Relaxed structures: amorphous PrYO3 on GaN

The learned potential PET-MAD made the insulator by melting and quenching. DFT then relaxed each cell, the stacks only partly.

A periodic stack with two interfaces, and hydrogen caps where the channel is cut (Ga120H18N120O69Pr20Y20), relaxed in r2SCAN:
367
Lattice="9.5674 5.5237 0 -9.5674 5.5237 0 0 0 47.9718" pbc="T T T"
Ga 1.618 2.742 0.393
Ga 3.217 5.538 0.38
N -1.564 10.138 0.539
N -3.199 1.862 0.559
N -7.91 4.588 0.598
N -0.014 7.332 0.599
N -3.224 7.361 0.558
N 0.007 1.837 0.658
N -4.78 4.597 0.663
N -1.555 4.561 0.677
N 1.616 4.602 0.696
N 4.832 4.645 0.672
N -6.348 7.373 0.69
N 3.174 7.377 0.661
Ga -3.194 1.844 2.525
Ga -7.963 4.602 2.546
Ga -3.186 7.361 2.535
Ga -0.006 7.367 2.55
Ga -1.592 10.126 2.518
Ga -0.029 1.826 2.621
Ga -4.782 4.602 2.577
Ga -1.594 4.594 2.588
Ga 4.818 4.599 2.625
Ga -6.351 7.347 2.635
Ga 3.188 7.401 2.619
Ga 1.578 4.616 2.679
N 0 0 3.237
N -4.784 2.762 3.237
N -1.595 2.762 3.237
N 1.595 2.762 3.237
N 4.784 2.762 3.237
N -6.378 5.524 3.237
N -3.189 5.524 3.237
N 0 5.524 3.237
N 3.189 5.524 3.237
N 6.378 5.524 3.237
N -1.595 8.286 3.237
N 1.595 8.286 3.237
Ga 0 0 5.194
Ga -4.784 2.762 5.194
Ga -1.595 2.762 5.194
Ga 1.595 2.762 5.194
Ga 4.784 2.762 5.194
Ga -6.378 5.524 5.194
Ga -3.189 5.524 5.194
Ga 0 5.524 5.194
Ga 3.189 5.524 5.194
Ga 6.378 5.524 5.194
Ga -1.595 8.286 5.194
Ga 1.595 8.286 5.194
N -3.189 1.841 5.835
N 0 1.841 5.835
N 3.189 1.841 5.835
N -7.973 4.603 5.835
N -4.784 4.603 5.835
N -1.595 4.603 5.835
N 1.595 4.603 5.835
N 4.784 4.603 5.835
N 7.973 4.603 5.835
N -3.189 7.365 5.835
N 0 7.365 5.835
N 3.189 7.365 5.835
Ga -3.189 1.841 7.792
Ga 0 1.841 7.792
Ga 3.189 1.841 7.792
Ga -7.973 4.603 7.792
Ga -4.784 4.603 7.792
Ga -1.595 4.603 7.792
Ga 1.595 4.603 7.792
Ga 4.784 4.603 7.792
Ga 7.973 4.603 7.792
Ga -3.189 7.365 7.792
Ga 0 7.365 7.792
Ga 3.189 7.365 7.792
N 0 0 8.432
N -4.784 2.762 8.432
N -1.595 2.762 8.432
N 1.595 2.762 8.432
N 4.784 2.762 8.432
N -6.378 5.524 8.432
N -3.189 5.524 8.432
N 0 5.524 8.432
N 3.189 5.524 8.432
N 6.378 5.524 8.432
N -1.595 8.286 8.432
N 1.595 8.286 8.432
Ga 0 0 10.389
Ga -4.784 2.762 10.389
Ga -1.595 2.762 10.389
Ga 1.595 2.762 10.389
Ga 4.784 2.762 10.389
Ga -6.378 5.524 10.389
Ga -3.189 5.524 10.389
Ga 0 5.524 10.389
Ga 3.189 5.524 10.389
Ga 6.378 5.524 10.389
Ga -1.595 8.286 10.389
Ga 1.595 8.286 10.389
N -3.189 1.841 11.029
N 0 1.841 11.029
N 3.189 1.841 11.029
N -7.973 4.603 11.029
N -4.784 4.603 11.029
N -1.595 4.603 11.029
N 1.595 4.603 11.029
N 4.784 4.603 11.029
N 7.973 4.603 11.029
N -3.189 7.365 11.029
N 0 7.365 11.029
N 3.189 7.365 11.029
H -3.189 1.841 12.049
H 0 1.841 12.049
H 3.189 1.841 12.049
H -7.973 4.603 12.049
H -1.595 4.603 12.049
H 4.784 4.603 12.049
H -3.189 7.365 12.049
H 0 7.365 12.049
H 3.189 7.365 12.049
H -3.189 1.841 16.009
H 0 1.841 16.009
H 3.189 1.841 16.009
H -7.973 4.603 16.009
H -1.595 4.603 16.009
H 4.784 4.603 16.009
H -3.189 7.365 16.009
H 0 7.365 16.009
H 3.189 7.365 16.009
N -3.189 1.841 17.029
N 0 1.841 17.029
N 3.189 1.841 17.029
N -7.973 4.603 17.029
N -4.784 4.603 17.029
N -1.595 4.603 17.029
N 1.595 4.603 17.029
N 4.784 4.603 17.029
N 7.973 4.603 17.029
N -3.189 7.365 17.029
N 0 7.365 17.029
N 3.189 7.365 17.029
Ga 0 0 17.669
Ga -4.784 2.762 17.669
Ga -1.595 2.762 17.669
Ga 1.595 2.762 17.669
Ga 4.784 2.762 17.669
Ga -6.378 5.524 17.669
Ga -3.189 5.524 17.669
Ga 0 5.524 17.669
Ga 3.189 5.524 17.669
Ga 6.378 5.524 17.669
Ga -1.595 8.286 17.669
Ga 1.595 8.286 17.669
N 0 0 19.626
N -4.784 2.762 19.626
N -1.595 2.762 19.626
N 1.595 2.762 19.626
N 4.784 2.762 19.626
N -6.378 5.524 19.626
N -3.189 5.524 19.626
N 0 5.524 19.626
N 3.189 5.524 19.626
N 6.378 5.524 19.626
N -1.595 8.286 19.626
N 1.595 8.286 19.626
Ga -3.189 1.841 20.266
Ga 0 1.841 20.266
Ga 3.189 1.841 20.266
Ga -7.973 4.603 20.266
Ga -4.784 4.603 20.266
Ga -1.595 4.603 20.266
Ga 1.595 4.603 20.266
Ga 4.784 4.603 20.266
Ga 7.973 4.603 20.266
Ga -3.189 7.365 20.266
Ga 0 7.365 20.266
Ga 3.189 7.365 20.266
N -3.189 1.841 22.223
N 0 1.841 22.223
N 3.189 1.841 22.223
N -7.973 4.603 22.223
N -4.784 4.603 22.223
N -1.595 4.603 22.223
N 1.595 4.603 22.223
N 4.784 4.603 22.223
N 7.973 4.603 22.223
N -3.189 7.365 22.223
N 0 7.365 22.223
N 3.189 7.365 22.223
Ga 0 0 22.863
Ga -4.784 2.762 22.863
Ga -1.595 2.762 22.863
Ga 1.595 2.762 22.863
Ga 4.784 2.762 22.863
Ga -6.378 5.524 22.863
Ga -3.189 5.524 22.863
Ga 0 5.524 22.863
Ga 3.189 5.524 22.863
Ga 6.378 5.524 22.863
Ga -1.595 8.286 22.863
Ga 1.595 8.286 22.863
N 0 0 24.82
N -4.784 2.762 24.82
N -1.595 2.762 24.82
N 1.595 2.762 24.82
N 4.784 2.762 24.82
N -6.378 5.524 24.82
N -3.189 5.524 24.82
N 0 5.524 24.82
N 3.189 5.524 24.82
N 6.378 5.524 24.82
N -1.595 8.286 24.82
N 1.595 8.286 24.82
Ga -3.183 1.873 25.448
Ga 4.756 4.584 25.443
Ga 0.026 7.349 25.44
Ga -1.582 10.131 25.365
Ga 3.189 1.844 25.506
Ga -0.006 1.861 25.497
Ga -7.967 4.623 25.489
Ga -4.772 4.601 25.503
Ga -1.589 4.605 25.536
Ga 1.587 4.589 25.494
Ga -3.223 7.348 25.466
Ga 3.173 7.363 25.486
N -1.63 10.095 27.326
N -3.19 1.841 27.428
N -0.058 1.878 27.43
N 1.582 4.553 27.419
N 4.763 4.583 27.406
N -7.993 4.716 27.432
N -6.342 7.378 27.44
N 0.008 7.374 27.4
N 3.095 7.363 27.421
N -4.716 4.561 27.454
N -1.569 4.615 27.497
N -3.227 7.36 27.456
Ga 6.347 5.513 27.699
Ga -1.604 8.251 27.709
Ga 9.467 5.568 28.045
Ga 1.585 2.713 28.127
Ga -6.288 5.539 28.091
Ga 3.152 5.488 28.071
Ga 4.72 8.216 28.07
Ga 1.528 8.41 28.094
Ga -1.617 2.776 28.215
Ga 4.76 2.773 28.238
Ga -3.144 5.534 28.202
Ga 0.062 5.533 28.164
O 8.894 5.606 29.768
O 4.575 7.832 29.846
O 1.615 2.356 29.918
O 3.159 5.311 29.864
O -5.995 5.446 29.888
O 1.37 8.72 29.877
O 4.92 2.921 30.038
O -2.93 5.714 30.036
O 0.246 5.699 29.957
O -1.923 2.842 30.066
Y 2.58 7.189 30.817
Pr -8.079 5.676 30.88
Pr -4.522 4.087 31.165
Y -1.154 4.612 31.174
Y 7.388 6.343 31.311
Pr 2.853 3.623 31.462
Pr -3.15 7.672 31.652
O 7.133 4.287 32.14
O 3.102 8.962 32.249
O -0.405 0.649 32.452
O 2.31 1.461 32.665
O 0.387 4.002 32.672
O -2.844 4.638 32.748
O 2.569 5.961 32.702
O -0.955 7.191 32.7
O 5.631 6.867 32.775
O 4.723 2.926 33.113
Pr -0.354 9.48 33.417
Y 0.549 6.043 33.676
Y 0.473 2.117 33.871
Pr 5.568 4.904 33.998
Y 3.589 7.638 33.993
Pr -5.884 6.781 34.536
O 1.344 7.97 34.685
Y -2.847 4.017 34.925
O -8.929 5.423 34.964
O -1.44 2.235 35.05
O -2.012 9.627 35.143
O -4.921 3.391 35.401
O 2.036 2.76 35.465
O 4.184 6.046 35.542
O -3.689 6.07 35.471
O -0.338 5.48 35.615
Y 8.433 5.971 36.173
Pr -1.815 7.338 36.199
Y 1.587 4.672 36.628
O -6.434 5.823 36.558
Pr 1.664 9.426 36.671
O -3.042 3.705 37.409
Pr 5.002 7.344 37.391
Y -4.605 5.287 37.593
O -9.104 5.751 37.761
O -0.441 8.5 37.781
Y 2.144 1.769 37.853
O 3.565 3.723 37.971
O 7.19 6.368 37.952
O -3.136 6.993 38.045
O 0.683 3.436 38.12
O 1.714 6.314 38.097
O -6.091 3.547 38.289
Pr -1.45 3.02 38.983
Y -4.39 8.212 39.238
Y -1.017 10.318 39.156
O -5.893 6.556 39.289
Y 3.034 5.236 39.521
Y 0.136 6.985 39.479
O 4.505 6.739 39.759
O 6.601 4.177 40.233
O -0.787 5.153 40.367
O 0.459 9.14 40.446
Pr 2.941 8.666 40.51
O -0.849 0.985 40.552
O -3.086 3.21 40.72
O 2.987 3.479 40.87
O 1.758 6.488 40.884
O -3.914 7.07 41.159
Pr 6.334 6.519 41.335
Y -6.104 7.064 41.796
Pr 0.966 4.206 41.879
Pr -2.683 5.151 41.907
O -6.938 4.978 42.008
Y -9.172 5.356 42.146
Y -2.792 8.675 42.231
O 1.312 1.946 42.913
O 7.737 5.068 42.962
O 4.921 3.145 43.348
O 5.195 6.828 43.349
O -1.061 3.954 43.395
O -1.941 7.038 43.37
O -4.405 4.928 43.662
O 0.497 9.331 43.821
O 1.775 4.954 43.912
Pr 4.261 4.996 44.53
Pr 0.099 6.936 44.639
Pr -3.311 3.07 44.773
Pr -6.861 4.218 44.765
Y 0.325 3.276 44.851
Pr -3.974 6.853 45.048
Y -1.285 10.218 45.08
O 6.324 5.508 45.975
O -1.619 8.19 46.013
O -1.373 2.6 46.069
O -9.238 5.66 46.087
O -6.073 5.845 46.118
O 1.58 8.092 46.077
O 4.424 8.361 46.089
O 4.427 3.174 46.161
O -3.013 5.142 46.193
O 0.249 5.12 46.175
Ga 6.395 5.558 47.808
Ga -4.828 2.795 47.886
Ga -1.576 2.763 47.88
Ga 4.744 2.836 47.916
Ga -9.471 5.536 47.884
Ga -0.016 5.479 47.926
Ga -6.314 5.552 47.903
Ga -1.603 8.258 47.867
Ga 1.578 8.257 47.882
Ga -3.155 5.44 47.966

A periodic stack with two interfaces, and hydrogen caps where the channel is cut (Ga120H18N120O69Pr20Y20), relaxed in r2SCAN:
367
Lattice="9.5674 5.5237 0 -9.5674 5.5237 0 0 0 48.5221" pbc="T T T"
Ga -1.592 8.292 0.018
Ga 1.609 2.755 0.332
Ga -0.015 0.013 0.538
N -4.838 4.647 0.533
N -1.617 4.591 0.537
N -3.189 1.869 0.594
N 1.557 4.614 0.581
N 4.783 4.572 0.58
N -3.178 7.345 0.616
N -0.008 7.319 0.62
N 3.216 7.338 0.565
N 7.933 4.63 0.694
N -6.396 7.336 0.707
N 1.549 10.061 0.732
N 0.008 1.863 0.752
Ga -3.195 1.849 2.542
Ga -4.777 4.607 2.515
Ga -1.601 4.613 2.506
Ga 4.781 4.599 2.538
Ga 3.205 7.362 2.533
Ga 1.586 4.64 2.582
Ga -6.36 7.354 2.639
Ga -3.19 7.35 2.554
Ga 0.002 7.353 2.556
Ga -0.014 1.872 2.705
Ga 7.931 4.586 2.65
Ga 1.621 10.099 2.664
N 0 0 3.237
N -4.784 2.762 3.237
N -1.595 2.762 3.237
N 1.595 2.762 3.237
N 4.784 2.762 3.237
N -6.378 5.524 3.237
N -3.189 5.524 3.237
N 0 5.524 3.237
N 3.189 5.524 3.237
N 6.378 5.524 3.237
N -1.595 8.286 3.237
N 1.595 8.286 3.237
Ga 0 0 5.194
Ga -4.784 2.762 5.194
Ga -1.595 2.762 5.194
Ga 1.595 2.762 5.194
Ga 4.784 2.762 5.194
Ga -6.378 5.524 5.194
Ga -3.189 5.524 5.194
Ga 0 5.524 5.194
Ga 3.189 5.524 5.194
Ga 6.378 5.524 5.194
Ga -1.595 8.286 5.194
Ga 1.595 8.286 5.194
N -3.189 1.841 5.835
N 0 1.841 5.835
N 3.189 1.841 5.835
N -7.973 4.603 5.835
N -4.784 4.603 5.835
N -1.595 4.603 5.835
N 1.595 4.603 5.835
N 4.784 4.603 5.835
N 7.973 4.603 5.835
N -3.189 7.365 5.835
N 0 7.365 5.835
N 3.189 7.365 5.835
Ga -3.189 1.841 7.792
Ga 0 1.841 7.792
Ga 3.189 1.841 7.792
Ga -7.973 4.603 7.792
Ga -4.784 4.603 7.792
Ga -1.595 4.603 7.792
Ga 1.595 4.603 7.792
Ga 4.784 4.603 7.792
Ga 7.973 4.603 7.792
Ga -3.189 7.365 7.792
Ga 0 7.365 7.792
Ga 3.189 7.365 7.792
N 0 0 8.432
N -4.784 2.762 8.432
N -1.595 2.762 8.432
N 1.595 2.762 8.432
N 4.784 2.762 8.432
N -6.378 5.524 8.432
N -3.189 5.524 8.432
N 0 5.524 8.432
N 3.189 5.524 8.432
N 6.378 5.524 8.432
N -1.595 8.286 8.432
N 1.595 8.286 8.432
Ga 0 0 10.389
Ga -4.784 2.762 10.389
Ga -1.595 2.762 10.389
Ga 1.595 2.762 10.389
Ga 4.784 2.762 10.389
Ga -6.378 5.524 10.389
Ga -3.189 5.524 10.389
Ga 0 5.524 10.389
Ga 3.189 5.524 10.389
Ga 6.378 5.524 10.389
Ga -1.595 8.286 10.389
Ga 1.595 8.286 10.389
N -3.189 1.841 11.029
N 0 1.841 11.029
N 3.189 1.841 11.029
N -7.973 4.603 11.029
N -4.784 4.603 11.029
N -1.595 4.603 11.029
N 1.595 4.603 11.029
N 4.784 4.603 11.029
N 7.973 4.603 11.029
N -3.189 7.365 11.029
N 0 7.365 11.029
N 3.189 7.365 11.029
H -3.189 1.841 12.049
H 0 1.841 12.049
H 3.189 1.841 12.049
H -7.973 4.603 12.049
H -1.595 4.603 12.049
H 4.784 4.603 12.049
H -3.189 7.365 12.049
H 0 7.365 12.049
H 3.189 7.365 12.049
H -3.189 1.841 16.009
H 0 1.841 16.009
H 3.189 1.841 16.009
H -7.973 4.603 16.009
H -1.595 4.603 16.009
H 4.784 4.603 16.009
H -3.189 7.365 16.009
H 0 7.365 16.009
H 3.189 7.365 16.009
N -3.189 1.841 17.029
N 0 1.841 17.029
N 3.189 1.841 17.029
N -7.973 4.603 17.029
N -4.784 4.603 17.029
N -1.595 4.603 17.029
N 1.595 4.603 17.029
N 4.784 4.603 17.029
N 7.973 4.603 17.029
N -3.189 7.365 17.029
N 0 7.365 17.029
N 3.189 7.365 17.029
Ga 0 0 17.669
Ga -4.784 2.762 17.669
Ga -1.595 2.762 17.669
Ga 1.595 2.762 17.669
Ga 4.784 2.762 17.669
Ga -6.378 5.524 17.669
Ga -3.189 5.524 17.669
Ga 0 5.524 17.669
Ga 3.189 5.524 17.669
Ga 6.378 5.524 17.669
Ga -1.595 8.286 17.669
Ga 1.595 8.286 17.669
N 0 0 19.626
N -4.784 2.762 19.626
N -1.595 2.762 19.626
N 1.595 2.762 19.626
N 4.784 2.762 19.626
N -6.378 5.524 19.626
N -3.189 5.524 19.626
N 0 5.524 19.626
N 3.189 5.524 19.626
N 6.378 5.524 19.626
N -1.595 8.286 19.626
N 1.595 8.286 19.626
Ga -3.189 1.841 20.266
Ga 0 1.841 20.266
Ga 3.189 1.841 20.266
Ga -7.973 4.603 20.266
Ga -4.784 4.603 20.266
Ga -1.595 4.603 20.266
Ga 1.595 4.603 20.266
Ga 4.784 4.603 20.266
Ga 7.973 4.603 20.266
Ga -3.189 7.365 20.266
Ga 0 7.365 20.266
Ga 3.189 7.365 20.266
N -3.189 1.841 22.223
N 0 1.841 22.223
N 3.189 1.841 22.223
N -7.973 4.603 22.223
N -4.784 4.603 22.223
N -1.595 4.603 22.223
N 1.595 4.603 22.223
N 4.784 4.603 22.223
N 7.973 4.603 22.223
N -3.189 7.365 22.223
N 0 7.365 22.223
N 3.189 7.365 22.223
Ga 0 0 22.863
Ga -4.784 2.762 22.863
Ga -1.595 2.762 22.863
Ga 1.595 2.762 22.863
Ga 4.784 2.762 22.863
Ga -6.378 5.524 22.863
Ga -3.189 5.524 22.863
Ga 0 5.524 22.863
Ga 3.189 5.524 22.863
Ga 6.378 5.524 22.863
Ga -1.595 8.286 22.863
Ga 1.595 8.286 22.863
N 0 0 24.82
N -4.784 2.762 24.82
N -1.595 2.762 24.82
N 1.595 2.762 24.82
N 4.784 2.762 24.82
N -6.378 5.524 24.82
N -3.189 5.524 24.82
N 0 5.524 24.82
N 3.189 5.524 24.82
N 6.378 5.524 24.82
N -1.595 8.286 24.82
N 1.595 8.286 24.82
Ga 3.184 1.875 25.412
Ga -4.759 4.594 25.425
Ga 1.564 10.115 25.439
Ga -3.178 1.849 25.456
Ga 0.001 1.842 25.484
Ga -1.583 4.604 25.508
Ga 1.599 4.61 25.517
Ga 4.775 4.607 25.47
Ga -3.178 7.367 25.48
Ga 0.001 7.367 25.518
Ga 3.187 7.357 25.505
Ga -1.589 10.116 25.48
N 0.021 1.842 27.419
N -3.161 1.871 27.386
N 3.178 1.878 27.366
N -7.989 4.626 27.416
N -4.775 4.615 27.409
N 4.776 4.594 27.406
N -3.163 7.36 27.417
N -1.569 10.102 27.417
N -1.566 4.62 27.465
N 1.628 4.608 27.493
N 0.041 7.393 27.487
N 3.208 7.358 27.47
Ga -6.382 5.561 27.646
Ga -4.744 2.759 28.044
Ga 6.391 5.526 27.957
Ga -4.759 8.276 28.03
Ga -0.025 0.021 28.123
Ga -1.568 2.75 28.103
Ga 1.587 2.758 28.114
Ga -3.173 5.54 28.106
Ga 0.043 5.549 28.162
Ga 3.229 5.518 28.181
Ga -1.586 8.269 28.155
Ga 1.636 8.323 28.154
O 6.375 5.612 29.747
O -4.926 7.991 29.809
O -1.371 2.761 29.921
O -4.681 2.881 29.885
O -3.252 5.473 29.928
O 9.43 5.589 29.95
O 1.676 2.611 29.965
O 0.087 5.629 30.003
O -1.671 8.23 30.006
O 1.831 8.66 29.951
O 3.421 5.461 30.059
Y -6.053 4.072 31.03
Y -1.54 4.609 31.036
Y 7.775 4.602 31.062
Y 5.085 6.635 31.087
Y 0.147 1.814 31.24
Pr 3.348 3.533 31.273
Y -3.533 7.135 31.35
Pr 0.525 7.401 31.575
O 5.653 3.768 31.965
O -5.386 5.954 32.05
O -1.563 6.507 32.234
O 3.496 7.895 32.327
O 6.932 6.339 32.4
O -0.07 9.557 32.49
O -0.494 3.498 32.627
O 1.329 1.545 33.278
O -3.172 4.418 33.593
O 0.903 6.376 33.912
Pr 5.863 4.604 34.094
Y -8.848 5.164 34.095
Pr -2.302 2.372 34.162
O 3.445 4.701 34.157
Y -4.944 5.469 34.193
Y -1.504 5.854 34.347
O -3.491 7.193 34.41
Y 2.99 7.339 34.426
Pr 1.281 3.697 34.467
O -6.958 4.143 34.77
O 5.217 6.8 34.935
O 8.327 5.712 34.988
O -0.837 3.896 35.454
O 5.855 4.022 36.351
O -4.669 5.531 36.37
O -1.414 6.545 36.519
Y -3.48 7.318 36.682
O 2.651 7.297 36.72
O 1.919 3.627 36.92
Pr 3.842 5.189 36.868
Y 7.536 5.614 37.011
Y 0.287 7.675 37.382
Pr -6.152 4.263 37.597
Pr -0.326 4.14 37.791
O -1.204 9.414 38.049
O -0.985 1.634 38.197
O 5.746 6.124 38.205
O -7.37 6.015 38.451
O 0.764 6.062 38.611
O -4.587 7.755 38.593
O 1.494 8.802 38.807
Y 2.904 2.461 39.022
O 3.551 4.813 39.267
O -5.15 3.139 39.447
Y 2.703 6.994 39.37
Pr 5.914 4.158 39.528
Pr 0.263 10.661 39.52
Pr -2.821 2.142 39.801
O -1.473 4.059 39.899
O 7.591 5.541 40.639
O 2.65 2.083 41.18
O 2.745 7.349 41.46
O 5.362 3.913 41.721
O 0.558 10.116 41.816
Pr -5.316 3.877 41.914
O -3.301 2.894 42.051
Pr -1.667 4.748 42.087
Pr 3.727 5.465 42.528
O -0.932 6.92 42.601
Pr 0.996 1.414 42.786
Y -5.114 7.645 42.783
Y 1.005 7.976 42.756
Pr -1.849 9.861 42.753
O -4.028 5.649 42.917
O -0.049 3.588 43.452
O -6.716 6.462 43.855
O 3.253 3.747 43.997
O 1.861 6.282 43.982
O 3.224 8.992 43.964
O 8.556 6.013 44.143
O -3.37 8.48 44.184
O 4.948 6.198 44.273
O -0.232 8.824 44.31
Y 1.293 4.505 45.007
Pr -2.668 1.848 45.147
Pr -1.715 7.043 45.139
Pr -5.368 5.334 45.402
Y 3.18 7.392 45.481
Y 4.936 4.193 45.557
Pr 0.163 10.189 45.951
O -4.694 2.916 46.526
O -0.036 5.524 46.465
O -3.205 5.638 46.475
O 3.093 5.326 46.567
O 6.407 5.565 46.62
O -1.111 2.316 46.727
O -5.037 7.949 46.709
O 1.634 8.394 46.68
O -7.178 5.635 46.788
O -1.41 8.626 46.775
Ga -3.2 5.536 48.311
Ga -0.053 5.524 48.297
Ga -1.565 2.744 48.415
Ga -4.765 2.799 48.383
Ga 3.186 5.479 48.412
Ga 6.368 5.555 48.442
Ga -6.518 5.528 48.493
Ga -4.796 8.207 48.47
Ga 1.578 8.229 48.482
